Relaxed structures from a DFT study of the fcc Ir(111) / Ti-terminated C49 TiSi2(010) junction

They can include metastable forms and reference structures, such as a clean host or a free molecule. Learned potentials proposed many of the starting structures, and made any amorphous part.

The stack (Ir60Si36Ti24), relaxed in r2SCAN under constraints:
120
Lattice="8.03 0 0 2.899 9.4819 0 0 0 34" pbc="T T F"
Ir 2.669 1.625 6.5
Ir 5.346 1.625 6.5
Ir 8.022 1.625 6.5
Ir 1.386 3.996 6.5
Ir 4.063 3.996 6.5
Ir 6.74 3.996 6.5
Ir 2.78 6.366 6.5
Ir 5.457 6.366 6.5
Ir 8.134 6.366 6.5
Ir 4.174 8.737 6.5
Ir 6.851 8.737 6.5
Ir 9.528 8.737 6.5
Ir 1.321 0.826 8.725
Ir 3.998 0.826 8.725
Ir 6.675 0.826 8.725
Ir 2.715 3.197 8.725
Ir 5.392 3.197 8.725
Ir 8.068 3.197 8.725
Ir 4.109 5.567 8.725
Ir 6.786 5.567 8.725
Ir 9.462 5.567 8.725
Ir 2.826 7.938 8.725
Ir 5.503 7.938 8.725
Ir 8.18 7.938 8.725
Ir 2.646 0.022 10.925
Ir 5.32 0.028 10.911
Ir 8.01 0.03 10.944
Ir 1.373 2.396 10.919
Ir 4.047 2.403 10.927
Ir 6.737 2.407 10.93
Ir 2.771 4.761 10.931
Ir 5.455 4.778 10.933
Ir 8.12 4.766 10.933
Ir 4.159 7.138 10.945
Ir 6.832 7.133 10.939
Ir 9.508 7.127 10.913
Ir 2.676 1.582 13.133
Ir 5.392 1.594 13.106
Ir 1.426 3.954 13.142
Ir 4.119 3.998 13.142
Ir 2.789 6.34 13.142
Ir 6.867 8.713 13.142
Ir 9.533 8.689 13.085
Ir 8.066 1.612 13.167
Ir 6.78 3.979 13.182
Ir 5.491 6.343 13.19
Ir 8.173 6.337 13.168
Ir 4.203 8.719 13.182
Ir 4.018 0.834 15.296
Ir 6.693 0.771 15.293
Ir 2.772 3.131 15.302
Ir 2.802 7.919 15.312
Ir 8.157 7.918 15.449
Ir 5.447 3.165 15.47
Ir 8.093 3.151 15.463
Ir 6.787 5.519 15.456
Ir 9.499 5.486 15.463
Ir 4.125 5.58 15.464
Ir 5.496 7.914 15.467
Ir 1.345 0.802 15.86
Si 9.285 8.742 17.392
Ti 7.015 1.728 17.545
Si 4.347 2.33 17.451
Ti 6.595 9.339 17.538
Ti 1.856 3.18 17.575
Ti 5.282 4.748 17.618
Si 2.786 5.545 17.615
Ti 8.319 6.333 17.602
Ti 3.735 7.904 17.578
Si 7.623 4.016 18.097
Si 5.986 7.062 18.134
Si 1.34 0.8 18.227
Si 5.357 0.79 19.306
Si 3.619 3.938 19.385
Si 9.987 7.147 19.376
Si 8.492 2.398 19.712
Si 5.116 8.688 19.72
Si 6.808 5.532 19.774
Ti 6.049 3.149 20.247
Ti 7.557 7.925 20.247
Ti 7.795 0.007 20.257
Ti 2.918 1.592 20.252
Ti 9.254 4.773 20.25
Ti 4.358 6.306 20.257
Si 3.787 0.01 22.208
Si 6.922 1.587 22.209
Si 4.496 2.376 22.232
Si 2.069 3.175 22.211
Si 5.214 4.743 22.213
Si 2.79 5.539 22.235
Si 8.397 6.334 22.214
Si 3.51 7.905 22.213
Si 9.113 8.702 22.233
Si 1.34 0.799 22.255
Si 7.659 3.956 22.255
Si 5.951 7.121 22.256
Ti 5.355 0.798 24.228
Ti 8.515 2.379 24.228
Ti 3.645 3.959 24.228
Ti 6.805 5.539 24.228
Ti 9.965 7.12 24.228
Ti 5.094 8.7 24.228
Si 7.79 0.008 24.833
Si 2.92 1.589 24.833
Si 6.08 3.169 24.833
Si 9.24 4.749 24.833
Si 4.37 6.329 24.833
Si 7.53 7.91 24.833
Si 3.775 0.008 26.402
Si 6.935 1.589 26.402
Si 2.065 3.169 26.402
Si 5.225 4.749 26.402
Si 8.385 6.329 26.402
Si 3.515 7.91 26.402
Ti 1.34 0.798 27.007
Ti 4.5 2.379 27.007
Ti 7.66 3.959 27.007
Ti 2.79 5.539 27.007
Ti 5.95 7.12 27.007
Ti 9.11 8.7 27.007

The stack (Ir60Si36Ti24), relaxed in r2SCAN under constraints:
120
Lattice="8.03 0 0 2.899 9.4819 0 0 0 34" pbc="T T F"
Ir 2.669 1.625 6.5
Ir 5.346 1.625 6.5
Ir 8.022 1.625 6.5
Ir 1.386 3.996 6.5
Ir 4.063 3.996 6.5
Ir 6.74 3.996 6.5
Ir 2.78 6.366 6.5
Ir 5.457 6.366 6.5
Ir 8.134 6.366 6.5
Ir 4.174 8.737 6.5
Ir 6.851 8.737 6.5
Ir 9.528 8.737 6.5
Ir 1.321 0.826 8.725
Ir 3.998 0.826 8.725
Ir 6.675 0.826 8.725
Ir 2.715 3.197 8.725
Ir 5.392 3.197 8.725
Ir 8.068 3.197 8.725
Ir 4.109 5.567 8.725
Ir 6.786 5.567 8.725
Ir 9.462 5.567 8.725
Ir 2.826 7.938 8.725
Ir 5.503 7.938 8.725
Ir 8.18 7.938 8.725
Ir 2.646 0.024 10.905
Ir 5.33 0.031 10.942
Ir 8.001 0.027 10.933
Ir 1.365 2.399 10.927
Ir 4.057 2.402 10.938
Ir 6.72 2.392 10.925
Ir 2.778 4.775 10.932
Ir 5.442 4.761 10.931
Ir 8.117 4.76 10.932
Ir 4.157 7.136 10.935
Ir 6.836 7.125 10.914
Ir 9.52 7.144 10.929
Ir 2.709 1.582 13.105
Ir 6.757 3.943 13.146
Ir 1.438 3.978 13.136
Ir 5.496 6.329 13.145
Ir 8.174 6.355 13.124
Ir 4.204 8.723 13.146
Ir 6.855 8.7 13.097
Ir 5.384 1.61 13.195
Ir 8.024 1.598 13.159
Ir 4.1 3.97 13.184
Ir 2.814 6.343 13.162
Ir 9.557 8.721 13.173
Ir 1.349 0.836 15.345
Ir 4.029 0.779 15.32
Ir 8.072 3.172 15.325
Ir 6.837 5.521 15.318
Ir 8.177 7.912 15.312
Ir 2.723 3.146 15.366
Ir 4.104 5.552 15.422
Ir 2.84 7.89 15.419
Ir 9.473 5.548 15.501
Ir 5.518 7.906 15.473
Ir 6.694 0.758 15.849
Ir 5.409 3.221 15.824
Si 2.004 2.007 17.512
Ti 5.834 5.936 17.544
Ti 9.181 7.595 17.548
Si 6.698 8.4 17.492
Ti 2.854 4.378 17.574
Si 8.325 5.145 17.589
Ti 4.095 9.108 17.559
Ti 4.577 1.333 17.656
Ti 7.49 2.733 17.669
Si 3.486 6.742 17.654
Si 5.212 3.608 18.249
Si 6.869 0.443 18.255
Si 2.879 0.435 19.386
Si 1.179 3.596 19.41
Si 7.493 6.777 19.361
Si 4.297 5.255 19.635
Si 2.662 8.269 19.632
Si 6.041 2.024 19.801
Ti 1.866 5.949 20.236
Ti 5.09 7.574 20.233
Ti 0.46 1.22 20.26
Ti 3.595 2.82 20.263
Ti 6.77 4.423 20.267
Ti 8.222 9.109 20.273
Si 4.454 1.228 22.224
Si 2.028 2.022 22.243
Si 7.631 2.816 22.223
Si 2.744 4.393 22.209
Si 8.35 5.184 22.24
Si 5.918 5.98 22.21
Si 3.478 6.763 22.244
Si 9.068 7.545 22.21
Si 6.636 8.342 22.239
Si 4.212 9.132 22.208
Si 6.902 0.434 22.262
Si 5.184 3.61 22.261
Ti 2.883 0.442 24.232
Ti 6.043 2.022 24.232
Ti 1.173 3.602 24.232
Ti 4.333 5.182 24.232
Ti 7.493 6.763 24.232
Ti 2.622 8.343 24.232
Si 0.448 1.232 24.837
Si 3.608 2.812 24.837
Si 6.768 4.392 24.837
Si 1.898 5.973 24.837
Si 5.057 7.553 24.837
Si 8.217 9.133 24.837
Si 4.463 1.232 26.407
Si 7.623 2.812 26.407
Si 2.753 4.392 26.407
Si 5.913 5.973 26.407
Si 9.072 7.553 26.407
Si 4.202 9.133 26.407
Ti 6.898 0.442 27.012
Ti 2.028 2.022 27.012
Ti 5.188 3.602 27.012
Ti 8.348 5.182 27.012
Ti 3.478 6.763 27.012
Ti 6.637 8.343 27.012

The stack (Ir60Si36Ti24, net moment 8.4 μB), relaxed in r2SCAN under constraints:
120
Lattice="8.03 0 0 2.899 9.4819 0 0 0 34" pbc="T T F"
Ir 2.669 1.625 6.5
Ir 5.346 1.625 6.5
Ir 8.022 1.625 6.5
Ir 1.386 3.996 6.5
Ir 4.063 3.996 6.5
Ir 6.74 3.996 6.5
Ir 2.78 6.366 6.5
Ir 5.457 6.366 6.5
Ir 8.134 6.366 6.5
Ir 4.174 8.737 6.5
Ir 6.851 8.737 6.5
Ir 9.528 8.737 6.5
Ir 1.321 0.826 8.725
Ir 3.998 0.826 8.725
Ir 6.675 0.826 8.725
Ir 2.715 3.197 8.725
Ir 5.392 3.197 8.725
Ir 8.068 3.197 8.725
Ir 4.109 5.567 8.725
Ir 6.786 5.567 8.725
Ir 9.462 5.567 8.725
Ir 2.826 7.938 8.725
Ir 5.503 7.938 8.725
Ir 8.18 7.938 8.725
Ir 2.646 0.022 10.925
Ir 5.32 0.028 10.911
Ir 8.009 0.031 10.944
Ir 1.372 2.396 10.919
Ir 4.047 2.403 10.927
Ir 6.736 2.406 10.93
Ir 2.77 4.762 10.931
Ir 5.454 4.778 10.933
Ir 8.119 4.766 10.932
Ir 4.158 7.138 10.944
Ir 6.832 7.133 10.938
Ir 9.508 7.127 10.913
Ir 2.675 1.583 13.133
Ir 5.391 1.595 13.105
Ir 1.426 3.955 13.141
Ir 4.118 3.998 13.142
Ir 2.788 6.34 13.142
Ir 6.866 8.713 13.14
Ir 9.532 8.69 13.084
Ir 8.066 1.613 13.166
Ir 6.778 3.979 13.18
Ir 5.49 6.343 13.188
Ir 8.172 6.337 13.167
Ir 4.202 8.72 13.181
Ir 4.017 0.834 15.295
Ir 6.694 0.773 15.292
Ir 2.772 3.131 15.304
Ir 2.801 7.919 15.313
Ir 8.154 7.916 15.449
Ir 8.093 3.149 15.459
Ir 5.449 3.168 15.469
Ir 6.787 5.52 15.452
Ir 9.497 5.485 15.464
Ir 4.126 5.582 15.467
Ir 5.495 7.917 15.461
Ir 1.344 0.802 15.866
Si 4.336 2.328 17.439
Si 9.296 8.74 17.379
Ti 7.012 1.733 17.548
Ti 6.596 9.332 17.539
Ti 1.847 3.18 17.578
Ti 5.291 4.749 17.62
Si 2.786 5.542 17.61
Ti 8.31 6.327 17.603
Ti 3.743 7.898 17.581
Si 7.622 4.013 18.137
Si 1.339 0.798 18.234
Si 5.988 7.06 18.168
Si 5.356 0.788 19.307
Si 3.619 3.936 19.382
Si 9.985 7.145 19.372
Si 8.494 2.391 19.725
Si 5.114 8.689 19.732
Si 6.808 5.531 19.798
Ti 7.795 0.003 20.272
Ti 2.917 1.591 20.267
Ti 6.048 3.146 20.264
Ti 9.254 4.771 20.267
Ti 4.356 6.304 20.273
Ti 7.556 7.925 20.265
Si 3.787 0.009 22.223
Si 6.922 1.583 22.223
Si 4.497 2.374 22.242
Si 2.07 3.172 22.226
Si 5.213 4.741 22.227
Si 2.79 5.536 22.244
Si 8.397 6.332 22.229
Si 3.509 7.902 22.227
Si 9.112 8.7 22.242
Si 1.339 0.796 22.264
Si 7.659 3.953 22.265
Si 5.95 7.119 22.266
Ti 5.355 0.796 24.245
Ti 8.515 2.376 24.245
Ti 3.645 3.956 24.245
Ti 6.805 5.537 24.245
Ti 9.964 7.117 24.245
Ti 5.094 8.697 24.245
Si 7.79 0.005 24.85
Si 2.92 1.586 24.85
Si 6.08 3.166 24.85
Si 9.24 4.746 24.85
Si 4.369 6.327 24.85
Si 7.529 7.907 24.85
Si 3.775 0.005 26.419
Si 6.935 1.586 26.419
Si 2.065 3.166 26.419
Si 5.225 4.746 26.419
Si 8.385 6.327 26.419
Si 3.514 7.907 26.419
Ti 1.34 0.796 27.024
Ti 4.5 2.376 27.024
Ti 7.66 3.956 27.024
Ti 2.79 5.537 27.024
Ti 5.949 7.117 27.024
Ti 9.109 8.697 27.024

The stack (Ir60Si36Ti24, net moment 8.4 μB), relaxed in r2SCAN under constraints:
120
Lattice="8.03 0 0 2.899 9.4819 0 0 0 34" pbc="T T F"
Ir 2.669 1.625 6.5
Ir 5.346 1.625 6.5
Ir 8.022 1.625 6.5
Ir 1.386 3.996 6.5
Ir 4.063 3.996 6.5
Ir 6.74 3.996 6.5
Ir 2.78 6.366 6.5
Ir 5.457 6.366 6.5
Ir 8.134 6.366 6.5
Ir 4.174 8.737 6.5
Ir 6.851 8.737 6.5
Ir 9.528 8.737 6.5
Ir 1.321 0.826 8.725
Ir 3.998 0.826 8.725
Ir 6.675 0.826 8.725
Ir 2.715 3.197 8.725
Ir 5.392 3.197 8.725
Ir 8.068 3.197 8.725
Ir 4.109 5.567 8.725
Ir 6.786 5.567 8.725
Ir 9.462 5.567 8.725
Ir 2.826 7.938 8.725
Ir 5.503 7.938 8.725
Ir 8.18 7.938 8.725
Ir 2.646 0.024 10.905
Ir 5.33 0.031 10.941
Ir 8.001 0.027 10.933
Ir 1.364 2.399 10.927
Ir 4.056 2.402 10.937
Ir 6.72 2.392 10.925
Ir 2.777 4.775 10.932
Ir 5.442 4.761 10.93
Ir 8.117 4.76 10.932
Ir 4.157 7.136 10.935
Ir 6.835 7.126 10.915
Ir 9.519 7.144 10.929
Ir 2.708 1.582 13.105
Ir 6.756 3.943 13.146
Ir 1.437 3.978 13.135
Ir 5.495 6.33 13.144
Ir 8.174 6.356 13.124
Ir 4.203 8.723 13.145
Ir 6.855 8.702 13.097
Ir 5.383 1.61 13.196
Ir 8.022 1.599 13.16
Ir 4.099 3.969 13.18
Ir 2.814 6.344 13.161
Ir 9.556 8.721 13.171
Ir 1.348 0.835 15.346
Ir 4.028 0.781 15.324
Ir 8.072 3.174 15.327
Ir 6.838 5.521 15.317
Ir 8.178 7.912 15.313
Ir 2.723 3.149 15.36
Ir 4.107 5.55 15.416
Ir 2.841 7.893 15.415
Ir 9.473 5.548 15.503
Ir 5.519 7.906 15.473
Ir 5.409 3.222 15.835
Ir 6.694 0.758 15.853
Si 2.016 1.999 17.501
Ti 5.84 5.933 17.546
Si 6.706 8.396 17.491
Ti 2.862 4.371 17.576
Si 8.329 5.138 17.593
Si 3.491 6.736 17.62
Ti 9.185 7.589 17.552
Ti 4.106 9.102 17.565
Ti 4.587 1.325 17.665
Ti 7.499 2.725 17.673
Si 6.878 0.436 18.263
Si 5.22 3.602 18.259
Si 2.887 0.431 19.394
Si 1.187 3.587 19.413
Si 7.5 6.771 19.366
Si 4.3 5.257 19.631
Si 2.673 8.255 19.63
Si 6.05 2.018 19.808
Ti 5.1 7.57 20.25
Ti 0.467 1.211 20.273
Ti 3.605 2.817 20.277
Ti 6.775 4.418 20.279
Ti 1.871 5.941 20.251
Ti 8.232 9.102 20.286
Si 4.463 1.222 22.235
Si 2.037 2.015 22.249
Si 7.639 2.809 22.233
Si 2.752 4.387 22.221
Si 8.359 5.177 22.247
Si 5.926 5.975 22.222
Si 9.077 7.538 22.222
Si 6.645 8.336 22.247
Si 4.221 9.125 22.22
Si 6.911 0.426 22.269
Si 5.193 3.604 22.268
Si 3.486 6.756 22.251
Ti 2.893 0.435 24.247
Ti 6.053 2.015 24.247
Ti 1.183 3.595 24.247
Ti 4.342 5.176 24.247
Ti 7.502 6.756 24.247
Ti 2.632 8.336 24.247
Si 0.458 1.225 24.852
Si 3.618 2.805 24.852
Si 6.777 4.386 24.852
Si 1.907 5.966 24.852
Si 5.067 7.546 24.852
Si 8.227 9.126 24.852
Si 4.473 1.225 26.422
Si 7.633 2.805 26.422
Si 2.762 4.386 26.422
Si 5.922 5.966 26.422
Si 9.082 7.546 26.422
Si 4.212 9.126 26.422
Ti 6.908 0.435 27.027
Ti 2.038 2.015 27.027
Ti 5.198 3.595 27.027
Ti 8.357 5.176 27.027
Ti 3.487 6.756 27.027
Ti 6.647 8.336 27.027

One of the parted halves (Ir60), relaxed in r2SCAN with the first 24 atoms held:
60
Lattice="8.03 0 0 2.899 9.4819 0 0 0 34" pbc="T T F"
Ir 2.669 1.625 6.5
Ir 5.346 1.625 6.5
Ir 8.022 1.625 6.5
Ir 1.386 3.996 6.5
Ir 4.063 3.996 6.5
Ir 6.74 3.996 6.5
Ir 2.78 6.366 6.5
Ir 5.457 6.366 6.5
Ir 8.134 6.366 6.5
Ir 4.174 8.737 6.5
Ir 6.851 8.737 6.5
Ir 9.528 8.737 6.5
Ir 1.321 0.826 8.725
Ir 3.998 0.826 8.725
Ir 6.675 0.826 8.725
Ir 2.715 3.197 8.725
Ir 5.392 3.197 8.725
Ir 8.068 3.197 8.725
Ir 4.109 5.567 8.725
Ir 6.786 5.567 8.725
Ir 9.462 5.567 8.725
Ir 2.826 7.938 8.725
Ir 5.503 7.938 8.725
Ir 8.18 7.938 8.725
Ir 2.653 0.026 10.939
Ir 5.329 0.026 10.938
Ir 8.006 0.026 10.939
Ir 1.37 2.397 10.938
Ir 4.047 2.397 10.938
Ir 6.723 2.397 10.938
Ir 2.764 4.767 10.938
Ir 5.441 4.767 10.938
Ir 8.117 4.767 10.938
Ir 4.158 7.138 10.938
Ir 6.835 7.138 10.938
Ir 9.511 7.138 10.938
Ir 2.701 1.598 13.161
Ir 5.378 1.598 13.16
Ir 8.055 1.598 13.161
Ir 1.418 3.968 13.16
Ir 4.095 3.969 13.161
Ir 6.772 3.968 13.16
Ir 2.812 6.339 13.16
Ir 5.489 6.339 13.16
Ir 8.166 6.339 13.16
Ir 4.206 8.709 13.16
Ir 6.883 8.709 13.16
Ir 9.56 8.709 13.161
Ir 1.356 0.794 15.339
Ir 4.033 0.795 15.338
Ir 6.709 0.795 15.338
Ir 2.75 3.165 15.338
Ir 5.426 3.165 15.338
Ir 8.103 3.165 15.339
Ir 4.144 5.536 15.339
Ir 6.82 5.536 15.338
Ir 9.496 5.535 15.338
Ir 2.86 7.906 15.339
Ir 5.537 7.906 15.339
Ir 8.214 7.906 15.338

One of the parted halves (Si36Ti24), relaxed in r2SCAN with the first 24 atoms held:
60
Lattice="8.03 0 0 2.899 9.4819 0 0 0 34" pbc="T T F"
Ti 5.355 0.796 24.245
Ti 8.515 2.376 24.245
Ti 3.645 3.956 24.245
Ti 6.805 5.537 24.245
Ti 9.964 7.117 24.245
Ti 5.094 8.697 24.245
Si 7.79 0.005 24.85
Si 2.92 1.586 24.85
Si 6.08 3.166 24.85
Si 9.24 4.746 24.85
Si 4.369 6.327 24.85
Si 7.529 7.907 24.85
Si 3.775 0.005 26.419
Si 6.935 1.586 26.419
Si 2.065 3.166 26.419
Si 5.225 4.746 26.419
Si 8.385 6.327 26.419
Si 3.514 7.907 26.419
Ti 1.34 0.796 27.024
Ti 4.5 2.376 27.024
Ti 7.66 3.956 27.024
Ti 2.79 5.537 27.024
Ti 5.949 7.117 27.024
Ti 9.109 8.697 27.024
Ti 3.773 0.008 17.659
Ti 6.935 1.586 17.658
Ti 2.065 3.165 17.655
Ti 5.227 4.746 17.658
Ti 8.386 6.325 17.66
Ti 3.514 7.908 17.661
Si 1.339 0.796 17.809
Si 4.5 2.377 17.809
Si 7.66 3.956 17.823
Si 2.791 5.536 17.816
Si 5.95 7.117 17.827
Si 9.109 8.697 17.832
Si 5.353 0.8 19.559
Si 8.516 2.373 19.557
Si 3.646 3.955 19.556
Si 6.806 5.536 19.562
Si 9.965 7.114 19.562
Si 5.092 8.7 19.559
Ti 7.789 0.005 20.264
Ti 2.92 1.586 20.265
Ti 6.081 3.167 20.265
Ti 9.24 4.745 20.265
Ti 4.37 6.327 20.265
Ti 7.53 7.908 20.264
Si 3.775 0.006 22.224
Si 6.935 1.586 22.224
Si 2.065 3.166 22.224
Si 5.225 4.746 22.224
Si 8.385 6.326 22.224
Si 3.514 7.907 22.224
Si 1.34 0.796 22.261
Si 4.5 2.376 22.261
Si 7.66 3.956 22.262
Si 2.79 5.536 22.262
Si 5.949 7.117 22.262
Si 9.109 8.697 22.262

One of the parted halves (Si36Ti24, net moment 1.7 μB), relaxed in r2SCAN with the first 24 atoms held:
60
Lattice="8.03 0 0 2.899 9.4819 0 0 0 34" pbc="T T F"
Ti 5.355 0.796 24.245
Ti 8.515 2.376 24.245
Ti 3.645 3.956 24.245
Ti 6.805 5.537 24.245
Ti 9.964 7.117 24.245
Ti 5.094 8.697 24.245
Si 7.79 0.005 24.85
Si 2.92 1.586 24.85
Si 6.08 3.166 24.85
Si 9.24 4.746 24.85
Si 4.369 6.327 24.85
Si 7.529 7.907 24.85
Si 3.775 0.005 26.419
Si 6.935 1.586 26.419
Si 2.065 3.166 26.419
Si 5.225 4.746 26.419
Si 8.385 6.327 26.419
Si 3.514 7.907 26.419
Ti 1.34 0.796 27.024
Ti 4.5 2.376 27.024
Ti 7.66 3.956 27.024
Ti 2.79 5.537 27.024
Ti 5.949 7.117 27.024
Ti 9.109 8.697 27.024
Ti 3.775 0.006 17.673
Ti 6.935 1.586 17.673
Ti 2.065 3.166 17.673
Ti 5.225 4.747 17.673
Ti 8.385 6.327 17.673
Ti 3.515 7.907 17.673
Si 1.34 0.796 17.934
Si 4.5 2.376 17.934
Si 7.66 3.956 17.934
Si 2.79 5.537 17.934
Si 5.95 7.117 17.934
Si 9.11 8.697 17.934
Si 5.355 0.796 19.606
Si 8.515 2.376 19.606
Si 3.645 3.956 19.606
Si 6.805 5.537 19.606
Si 9.965 7.117 19.606
Si 5.095 8.697 19.606
Ti 7.79 0.005 20.276
Ti 2.92 1.586 20.276
Ti 6.08 3.166 20.276
Ti 9.24 4.746 20.276
Ti 4.37 6.327 20.276
Ti 7.53 7.907 20.276
Si 3.775 0.006 22.235
Si 6.935 1.586 22.235
Si 2.065 3.166 22.235
Si 5.225 4.746 22.235
Si 8.385 6.327 22.235
Si 3.514 7.907 22.235
Si 1.34 0.796 22.266
Si 4.5 2.376 22.266
Si 7.66 3.956 22.266
Si 2.79 5.537 22.266
Si 5.95 7.117 22.266
Si 9.109 8.697 22.266
